Relaxed structures from a DFT study of F on O's site next to N on O's site in In2O3 (Ia-3)

They can include metastable forms and reference structures, such as a clean host or a free molecule. Learned potentials proposed many of the starting structures, and made any amorphous part.

A periodic cell (FIn64NO94), relaxed in DD-r2SCAN (23.2% exact exchange):
160
Lattice="-10.079 0 10.079 -10.079 0 -10.079 0 -10.079 -10.079" pbc="T T T"
O -8.902 -8.982 -16.67
O -11.645 -8.919 -16.249
In -10.087 -7.561 -15.46
In -7.557 -9.737 -15.113
O -13.549 -8.886 -14.015
O -8.983 -8.52 -13.93
O -11.188 -6.599 -13.934
O -6.249 -8.974 -13.566
In -9.738 -10.076 -12.593
In -12.597 -7.557 -12.592
In -7.562 -7.555 -12.6
In -10.421 -5.036 -12.595
O -11.266 -8.968 -11.632
O -8.896 -6.145 -11.638
O -14.012 -8.521 -11.268
O -4.024 -8.548 -11.291
O -6.158 -6.584 -11.271
O -11.191 -3.472 -11.263
O -8.517 -8.885 -11.179
O -11.635 -6.223 -11.182
In -10.077 -7.556 -10.417
In -2.541 -9.788 -10.162
In -12.597 -9.734 -10.075
In -7.562 -5.375 -10.083
In -12.602 -4.697 -10.078
In -5.034 -7.557 -9.755
In -15.119 -7.559 -9.737
In -10.08 -2.503 -9.74
O -16.666 -8.895 -8.958
O -6.564 -8.894 -8.973
O -13.565 -6.226 -8.969
O -3.469 -6.248 -8.953
O -8.527 -3.849 -8.973
O -11.183 -8.517 -8.889
O -8.966 -6.595 -8.89
O -14.019 -3.484 -8.886
O -11.623 -1.118 -8.919
F -0.985 -8.431 -8.718
O -13.926 -8.969 -8.519
O -3.768 -8.99 -8.544
O -16.322 -6.146 -8.524
O -6.22 -6.146 -8.529
O -11.27 -3.905 -8.524
O -8.882 -1.108 -8.512
In -15.457 -10.075 -7.553
In -10.417 -10.074 -7.558
In -17.647 -7.568 -7.572
In -12.596 -7.557 -7.554
In -7.548 -7.558 -7.56
In -14.784 -5.047 -7.554
In -9.74 -5.033 -7.561
In -4.705 -5.026 -7.567
In -12.618 -2.524 -7.558
In -7.551 -2.526 -7.563
In -2.606 -7.558 -7.476
In -10.387 -0.1 -7.456
O -8.88 -8.969 -6.607
O -1.214 -6.17 -6.603
O -11.269 -6.136 -6.604
O -16.316 -3.94 -6.599
O -6.23 -3.933 -6.598
O -13.934 -1.105 -6.594
O -16.236 -8.516 -6.227
O -6.126 -8.53 -6.242
O -14.015 -6.598 -6.226
O -3.973 -6.573 -6.204
O -18.617 -6.236 -6.168
O -8.515 -6.223 -6.153
O -8.974 -3.475 -6.228
O -11.209 -1.601 -6.192
O -11.629 -8.886 -6.144
O -13.571 -3.855 -6.139
O -3.482 -3.85 -6.148
O -6.599 -1.188 -6.146
In -10.072 -7.553 -5.378
In -15.129 -2.525 -5.377
In -5.044 -2.52 -5.383
In -7.567 -9.745 -5.039
In -12.604 -5.39 -5.026
In -2.527 -5.372 -5.026
In -17.648 -4.705 -5.044
In -7.563 -4.698 -5.04
In -12.613 -0.355 -5.022
In -15.115 -7.565 -4.691
In -5.047 -7.568 -4.686
In -10.08 -2.535 -4.675
O -13.581 -8.906 -3.951
O -8.957 -8.516 -3.863
O -11.178 -6.581 -3.861
O -16.68 -6.231 -3.943
O -6.589 -6.227 -3.943
O -1.557 -3.861 -3.931
O -11.651 -3.844 -3.927
O -16.23 -3.489 -3.852
O -6.153 -3.485 -3.853
O -3.948 -1.568 -3.854
O -8.529 -1.187 -3.936
O -14.02 -1.56 -3.847
O -6.211 -8.985 -3.501
O -13.92 -6.173 -3.463
O -3.848 -6.15 -3.478
O -18.971 -3.937 -3.486
O -8.894 -3.931 -3.482
O -11.271 -1.099 -3.476
In -9.776 -10.063 -2.487
In -12.562 -7.609 -2.5
In -7.534 -7.563 -2.539
In -15.454 -5.045 -2.524
In -10.435 -5.026 -2.519
In -5.381 -5.041 -2.523
In -17.643 -2.517 -2.522
In -12.602 -2.514 -2.511
In -7.566 -2.52 -2.521
In -2.531 -2.532 -2.531
In -14.774 -0.001 -2.515
In -4.724 -0.014 -2.538
O -8.859 -6.116 -1.595
O -3.852 -3.953 -1.557
O -13.934 -3.928 -1.557
O -16.294 -1.118 -1.565
O -6.245 -1.113 -1.561
N -11.247 -8.957 -1.447
O -6.129 -6.59 -1.192
O -11.185 -3.449 -1.187
O -19.035 -1.562 -1.174
O -8.973 -1.551 -1.188
O -8.404 -8.883 -1.125
O -11.636 -6.164 -1.107
O -6.604 -3.851 -1.109
O -16.678 -3.85 -1.109
O -13.559 -1.184 -1.1
O -3.519 -1.241 -1.113
In -10.03 -7.543 -0.45
In -15.12 -2.523 -0.347
In -5.058 -2.539 -0.343
In -7.56 -5.385 -0.009
In -12.599 -4.688 0.004
In -17.617 -0.344 -0.008
In -7.554 -0.339 0
In -10.078 -2.514 0.344
O -8.527 -3.864 1.106
O -11.634 -1.184 1.108
O -9.004 -6.629 1.152
O -14.012 -3.485 1.188
O -16.218 -1.56 1.189
O -6.145 -1.561 1.191
O -11.27 -3.931 1.563
O -8.885 -1.106 1.556
In -9.752 -5.054 2.506
In -12.596 -2.514 2.521
In -7.566 -2.526 2.521
In -5.368 -0.005 2.51
O -13.929 -1.108 3.481
O -8.984 -3.494 3.848
O -11.179 -1.556 3.841
O -6.601 -1.194 3.932
In -12.597 -0.343 5.039
In -10.079 -2.515 5.381
O -8.537 -1.181 6.162
O -11.284 -1.134 6.577

A periodic cell (FIn64NO94, charge +2), relaxed in r2SCAN:
160
Lattice="-10.1569 0 10.1569 -10.1569 0 -10.1569 0 -10.1569 -10.1569" pbc="T T T"
O -8.898 -9.053 -16.805
O -11.584 -8.985 -16.331
In -10.114 -7.601 -15.566
In -7.577 -9.822 -15.225
O -13.652 -8.944 -14.142
O -9.028 -8.598 -14.041
O -11.266 -6.642 -14.043
O -6.26 -9.034 -13.649
In -14.881 -10.154 -12.723
In -12.694 -7.609 -12.692
In -7.636 -7.618 -12.711
In -10.505 -5.077 -12.696
O -11.355 -9.042 -11.735
O -8.969 -6.197 -11.73
O -14.12 -8.597 -11.366
O -6.225 -6.628 -11.389
O -11.263 -3.501 -11.36
O -8.591 -8.958 -11.271
O -11.728 -6.276 -11.272
O -3.967 -8.63 -11.219
In -10.166 -7.619 -10.499
In -12.696 -9.817 -10.169
In -7.652 -5.404 -10.172
In -12.69 -4.732 -10.17
In -2.572 -9.938 -10.127
In -5.154 -7.543 -9.866
In -15.223 -7.613 -9.821
In -10.098 -2.56 -9.837
O -6.639 -8.909 -9.095
O -16.783 -8.958 -9.045
O -11.275 -8.589 -8.957
O -9.059 -6.633 -8.957
O -3.511 -6.437 -9.009
O -13.669 -6.251 -9.035
O -8.576 -3.881 -9.028
O -14.109 -3.463 -8.956
O -11.563 -1.166 -9.042
F -0.973 -8.545 -8.872
O -14.024 -9.025 -8.591
O -16.433 -6.183 -8.591
O -6.294 -6.171 -8.599
O -11.344 -3.958 -8.607
O -8.882 -1.127 -8.583
N -3.61 -9.523 -8.194
In -5.612 -10.121 -7.652
In -12.643 -2.52 -7.682
In -15.553 -10.155 -7.617
In -17.745 -7.624 -7.625
In -12.696 -7.598 -7.618
In -7.658 -7.579 -7.611
In -14.893 -5.052 -7.635
In -9.82 -5.063 -7.6
In -4.741 -5.093 -7.604
In -7.569 -2.552 -7.62
In -2.617 -7.691 -7.454
In -10.383 -0.113 -7.51
O -13.682 -0.555 -7.13
O -1.23 -6.237 -6.659
O -8.965 -9.047 -6.646
O -11.37 -6.169 -6.629
O -16.454 -3.983 -6.638
O -6.268 -3.976 -6.637
O -16.312 -8.582 -6.271
O -6.247 -8.564 -6.279
O -14.121 -6.58 -6.26
O -9.03 -3.492 -6.278
O -11.745 -8.943 -6.186
O -4.008 -6.633 -6.235
O -18.752 -6.281 -6.224
O -8.611 -6.268 -6.176
O -3.505 -3.89 -6.199
O -13.679 -3.745 -6.215
O -11.297 -1.617 -6.246
O -6.622 -1.2 -6.195
In -10.178 -7.616 -5.404
In -15.301 -2.628 -5.365
In -5.068 -2.543 -5.416
In -7.635 -9.808 -5.067
In -12.71 -5.405 -5.071
In -2.54 -5.414 -5.062
In -17.814 -4.759 -5.07
In -7.618 -4.729 -5.074
In -12.616 -0.294 -5.055
In -15.223 -7.61 -4.723
In -5.103 -7.612 -4.714
In -10.14 -2.559 -4.716
O -16.814 -6.282 -3.977
O -6.654 -6.273 -3.961
O -11.739 -3.887 -3.97
O -1.568 -3.872 -3.969
O -14.095 -1.533 -4.042
O -8.582 -1.196 -3.962
O -13.652 -8.962 -3.893
O -9.06 -8.59 -3.862
O -6.193 -3.508 -3.875
O -3.959 -1.566 -3.881
O -11.292 -6.66 -3.847
O -16.377 -3.536 -3.849
O -6.274 -9.046 -3.522
O -14.038 -6.206 -3.48
O -3.88 -6.195 -3.499
O -19.124 -3.959 -3.507
O -8.965 -3.967 -3.506
O -11.345 -1.13 -3.498
In -12.692 -2.553 -2.553
In -2.54 -2.555 -2.552
In -12.702 -7.633 -2.485
In -7.604 -7.616 -2.549
In -15.59 -5.084 -2.538
In -10.509 -5.079 -2.543
In -5.421 -5.078 -2.537
In -17.783 -2.54 -2.531
In -7.621 -2.545 -2.54
In -9.809 0 -2.537
In -4.744 -0.017 -2.53
O -8.942 -6.175 -1.596
O -14.033 -3.976 -1.582
O -3.882 -3.971 -1.563
O -16.41 -1.124 -1.596
O -6.284 -1.119 -1.561
O -11.356 -9.062 -1.427
O -6.193 -6.65 -1.199
O -11.286 -3.537 -1.198
O -19.171 -1.555 -1.199
O -9.055 -1.582 -1.2
O -13.658 -1.205 -1.177
O -8.566 -8.962 -1.125
O -11.72 -6.304 -1.08
O -16.808 -3.877 -1.111
O -6.653 -3.881 -1.112
O -3.519 -1.241 -1.128
In -10.09 -7.589 -0.414
In -15.219 -2.555 -0.357
In -5.099 -2.551 -0.348
In -7.611 -5.423 0
In -12.702 -4.779 0.017
In -7.648 -0.354 -0.021
In -17.726 -0.343 -0.008
In -10.173 -2.552 0.338
O -8.609 -3.903 1.114
O -11.743 -1.212 1.105
O -9.052 -6.683 1.18
O -14.116 -3.583 1.184
O -16.298 -1.575 1.188
O -6.24 -1.577 1.199
O -11.37 -3.985 1.569
O -8.962 -1.118 1.58
In -9.838 -5.106 2.525
In -12.697 -2.55 2.542
In -7.643 -2.571 2.534
In -10.517 0.001 2.54
O -14.022 -1.122 3.508
O -9.053 -3.521 3.878
O -11.274 -1.563 3.883
O -6.542 -1.21 3.979
In -12.696 -0.338 5.087
In -10.16 -2.531 5.42
O -8.576 -1.203 6.179
O -11.352 -1.099 6.665
In -9.817 -0.004 7.635

A periodic cell (FIn64NO94, charge +1, net moment 1 μB), relaxed in r2SCAN:
160
Lattice="-10.1569 0 10.1569 -10.1569 0 -10.1569 0 -10.1569 -10.1569" pbc="T T T"
O -8.959 -9.051 -16.804
O -11.73 -8.962 -16.353
In -10.16 -7.621 -15.583
In -7.614 -9.809 -15.235
O -13.666 -8.964 -14.121
O -9.047 -8.576 -14.025
O -11.269 -6.654 -14.033
O -6.275 -9.038 -13.667
In -12.719 -7.619 -12.709
In -7.605 -7.616 -12.696
In -10.506 -5.073 -12.694
O -11.4 -9.092 -11.718
O -8.963 -6.189 -11.622
O -14.136 -8.595 -11.364
O -3.968 -8.583 -11.355
O -6.188 -6.631 -11.354
O -8.582 -8.954 -11.289
O -11.744 -6.275 -11.308
O -11.279 -3.516 -11.347
In -10.193 -7.651 -10.605
In -12.756 -9.856 -10.183
In -2.54 -9.812 -10.158
In -7.551 -5.367 -10.182
In -12.71 -4.737 -10.164
In -15.242 -7.615 -9.818
In -5.082 -7.626 -9.816
In -10.163 -2.543 -9.817
O -16.798 -8.966 -9.039
O -6.673 -8.938 -9.02
O -1.124 -8.588 -8.956
O -13.677 -6.273 -9.05
O -3.537 -6.27 -9.039
O -8.605 -3.958 -9.009
O -14.121 -3.506 -8.962
O -11.726 -1.198 -9.042
N -11.111 -8.496 -8.897
F -9.059 -6.674 -8.898
O -14.019 -9.056 -8.609
O -3.892 -9.041 -8.59
O -16.437 -6.2 -8.588
O -6.327 -6.189 -8.587
O -11.359 -3.96 -8.585
O -8.959 -1.147 -8.587
In -15.576 -10.155 -7.617
In -10.463 -10.153 -7.598
In -17.778 -7.62 -7.619
In -12.691 -7.615 -7.621
In -2.548 -7.619 -7.616
In -14.892 -5.083 -7.623
In -4.731 -5.068 -7.617
In -12.706 -2.534 -7.622
In -7.599 -2.534 -7.617
In -10.501 -0.007 -7.618
In -7.519 -7.626 -7.513
In -9.85 -4.971 -7.511
O -1.205 -6.194 -6.652
O -16.433 -3.972 -6.65
O -6.271 -3.962 -6.65
O -8.912 -9.014 -6.626
O -11.334 -6.181 -6.638
O -14.035 -1.122 -6.649
O -16.347 -8.584 -6.28
O -14.105 -6.659 -6.285
O -3.973 -6.639 -6.279
O -11.271 -1.578 -6.275
O -11.708 -8.945 -6.158
O -6.135 -8.62 -6.245
O -18.749 -6.282 -6.193
O -8.579 -6.244 -6.239
O -13.664 -3.889 -6.199
O -3.504 -3.871 -6.197
O -9.015 -3.461 -6.244
O -6.64 -1.194 -6.193
In -10.148 -7.616 -5.407
In -15.234 -2.548 -5.429
In -5.068 -2.531 -5.42
In -7.603 -9.83 -5.054
In -12.697 -5.423 -5.074
In -2.537 -5.416 -5.084
In -17.779 -4.741 -5.082
In -7.602 -4.718 -5.063
In -12.696 -0.347 -5.084
In -15.229 -7.623 -4.739
In -5.066 -7.609 -4.716
In -10.158 -2.521 -4.712
O -13.666 -8.957 -3.956
O -16.808 -6.276 -3.955
O -6.657 -6.278 -3.97
O -11.721 -3.881 -3.967
O -1.57 -3.881 -3.962
O -8.58 -1.19 -3.956
O -9.036 -8.589 -3.873
O -11.267 -6.64 -3.876
O -16.355 -3.509 -3.888
O -6.187 -3.5 -3.878
O -14.119 -1.576 -3.89
O -3.958 -1.564 -3.881
O -6.279 -9.034 -3.501
O -14.036 -6.196 -3.519
O -3.884 -6.185 -3.511
O -19.113 -3.982 -3.493
O -8.956 -3.957 -3.502
O -11.358 -1.111 -3.505
In -15.565 -5.069 -2.563
In -12.698 -2.551 -2.551
In -17.776 -2.53 -2.552
In -14.904 -0.01 -2.558
In -12.694 -7.617 -2.538
In -7.622 -7.617 -2.53
In -10.499 -5.076 -2.531
In -5.427 -5.073 -2.535
In -7.612 -2.534 -2.53
In -2.542 -2.537 -2.539
In -9.807 -0.013 -2.544
In -4.734 0.001 -2.539
O -11.357 -9.04 -1.569
O -8.962 -6.196 -1.565
O -14.037 -3.969 -1.573
O -3.884 -3.959 -1.573
O -16.44 -1.112 -1.575
O -6.28 -1.103 -1.561
O -6.195 -6.644 -1.202
O -11.275 -3.503 -1.197
O -19.198 -1.582 -1.194
O -9.041 -1.562 -1.191
O -8.592 -8.964 -1.108
O -11.732 -6.274 -1.109
O -16.791 -3.853 -1.133
O -6.65 -3.877 -1.112
O -13.684 -1.216 -1.139
O -3.508 -1.195 -1.115
In -10.162 -7.618 -0.339
In -15.232 -2.535 -0.35
In -5.079 -2.534 -0.345
In -7.621 -5.422 0.003
In -12.698 -4.732 0.002
In -17.776 -0.346 -0.001
In -7.625 -0.339 0.013
In -10.156 -2.537 0.344
O -8.592 -3.886 1.118
O -11.732 -1.163 1.099
O -9.046 -6.651 1.201
O -14.12 -3.5 1.195
O -16.351 -1.575 1.193
O -6.195 -1.564 1.197
O -11.358 -3.944 1.572
O -8.953 -1.134 1.582
In -9.818 -5.079 2.539
In -7.616 -2.551 2.542
In -12.695 -2.523 2.539
In -5.414 -0.021 2.536
O -14.03 -1.103 3.508
O -9.043 -3.515 3.889
O -11.262 -1.56 3.873
O -6.648 -1.205 3.965
In -12.687 -0.335 5.085
In -10.161 -2.545 5.422
O -8.595 -1.204 6.196
O -11.351 -1.122 6.65
In -9.818 -0.001 7.625

A periodic cell (FIn64NO94), relaxed in r2SCAN:
160
Lattice="-10.1569 0 10.1569 -10.1569 0 -10.1569 0 -10.1569 -10.1569" pbc="T T T"
O -8.972 -9.049 -16.8
O -11.736 -8.989 -16.375
In -10.165 -7.62 -15.58
In -7.615 -9.811 -15.23
O -13.654 -8.957 -14.121
O -9.051 -8.584 -14.039
O -11.276 -6.651 -14.043
O -6.295 -9.042 -13.67
In -9.812 -10.154 -12.691
In -12.694 -7.615 -12.69
In -7.62 -7.613 -12.697
In -10.502 -5.075 -12.693
O -11.352 -9.036 -11.723
O -8.965 -6.194 -11.729
O -14.118 -8.586 -11.353
O -4.051 -8.613 -11.377
O -6.206 -6.637 -11.357
O -8.582 -8.955 -11.267
O -11.725 -6.27 -11.27
O -11.279 -3.498 -11.35
In -10.154 -7.615 -10.498
In -2.56 -9.862 -10.24
In -12.694 -9.809 -10.152
In -7.62 -5.418 -10.161
In -12.699 -4.732 -10.156
In -15.236 -7.617 -9.811
In -5.073 -7.616 -9.83
In -10.158 -2.523 -9.815
O -16.797 -8.965 -9.027
O -6.617 -8.964 -9.041
O -11.271 -8.582 -8.959
O -9.034 -6.647 -8.96
O -13.669 -6.273 -9.037
O -3.494 -6.295 -9.021
O -8.592 -3.88 -9.041
O -14.126 -3.509 -8.957
O -11.714 -1.125 -8.987
F -0.995 -8.495 -8.789
O -3.8 -9.058 -8.609
O -14.035 -9.037 -8.583
O -16.447 -6.195 -8.589
O -6.267 -6.196 -8.594
O -11.356 -3.934 -8.589
O -8.952 -1.118 -8.577
In -15.577 -10.153 -7.611
In -10.498 -10.152 -7.617
In -17.784 -7.626 -7.631
In -12.693 -7.615 -7.613
In -7.607 -7.617 -7.619
In -14.897 -5.086 -7.612
In -9.814 -5.072 -7.619
In -4.74 -5.065 -7.626
In -12.716 -2.543 -7.617
In -7.609 -2.546 -7.622
In -2.626 -7.618 -7.533
In -10.468 -0.1 -7.513
O -8.951 -9.037 -6.659
O -11.354 -6.185 -6.656
O -1.222 -6.22 -6.655
O -16.441 -3.969 -6.651
O -6.277 -3.962 -6.651
O -14.044 -1.116 -6.645
O -16.363 -8.581 -6.274
O -6.176 -8.595 -6.288
O -14.121 -6.65 -6.272
O -9.042 -3.5 -6.275
O -11.72 -8.956 -6.193
O -4.003 -6.625 -6.25
O -18.76 -6.283 -6.217
O -8.58 -6.27 -6.202
O -13.674 -3.886 -6.188
O -3.508 -3.881 -6.197
O -11.298 -1.615 -6.239
O -6.651 -1.196 -6.196
In -10.15 -7.611 -5.42
In -15.247 -2.545 -5.419
In -5.083 -2.54 -5.426
In -7.626 -9.82 -5.078
In -12.701 -5.432 -5.065
In -2.547 -5.415 -5.065
In -17.784 -4.741 -5.083
In -7.621 -4.733 -5.079
In -12.711 -0.358 -5.06
In -15.231 -7.623 -4.727
In -5.086 -7.627 -4.721
In -10.158 -2.555 -4.71
O -13.684 -8.977 -3.979
O -16.81 -6.277 -3.972
O -6.641 -6.274 -3.972
O -11.742 -3.875 -3.956
O -1.57 -3.892 -3.96
O -8.593 -1.195 -3.964
O -9.025 -8.581 -3.893
O -11.266 -6.634 -3.891
O -16.357 -3.515 -3.883
O -6.202 -3.511 -3.884
O -14.127 -1.573 -3.878
O -3.977 -1.582 -3.885
O -6.259 -9.053 -3.526
O -14.028 -6.222 -3.488
O -3.88 -6.2 -3.503
O -19.12 -3.965 -3.511
O -8.964 -3.96 -3.508
O -11.356 -1.109 -3.502
In -7.592 -7.621 -2.559
In -2.551 -2.552 -2.551
In -4.76 -0.014 -2.558
In -9.851 -10.141 -2.507
In -12.659 -7.667 -2.52
In -15.574 -5.084 -2.543
In -10.515 -5.064 -2.539
In -5.424 -5.08 -2.543
In -17.779 -2.537 -2.541
In -12.699 -2.533 -2.53
In -7.624 -2.539 -2.54
In -14.888 -0.001 -2.534
O -8.928 -6.165 -1.609
O -14.043 -3.958 -1.57
O -3.883 -3.982 -1.57
O -16.419 -1.128 -1.578
O -6.291 -1.122 -1.574
N -11.333 -9.026 -1.46
O -6.178 -6.642 -1.2
O -11.272 -3.475 -1.195
O -19.181 -1.575 -1.182
O -9.041 -1.564 -1.196
O -8.471 -8.954 -1.136
O -11.726 -6.213 -1.116
O -16.808 -3.881 -1.119
O -6.656 -3.882 -1.12
O -13.663 -1.192 -1.11
O -3.545 -1.248 -1.124
In -10.107 -7.601 -0.452
In -15.237 -2.543 -0.351
In -5.097 -2.558 -0.347
In -7.618 -5.427 -0.01
In -12.695 -4.725 0.004
In -17.753 -0.347 -0.009
In -7.612 -0.343 -0.001
In -10.156 -2.533 0.347
O -8.592 -3.895 1.117
O -11.726 -1.192 1.118
O -9.07 -6.68 1.159
O -14.118 -3.511 1.195
O -16.345 -1.573 1.197
O -6.194 -1.574 1.199
O -11.356 -3.959 1.576
O -8.956 -1.116 1.57
In -9.827 -5.093 2.525
In -12.693 -2.534 2.54
In -7.625 -2.545 2.541
In -5.411 -0.005 2.53
O -14.039 -1.118 3.506
O -9.052 -3.52 3.879
O -11.268 -1.569 3.873
O -6.654 -1.202 3.961
In -12.695 -0.346 5.078
In -10.157 -2.534 5.423
O -8.603 -1.188 6.212
O -11.37 -1.143 6.63
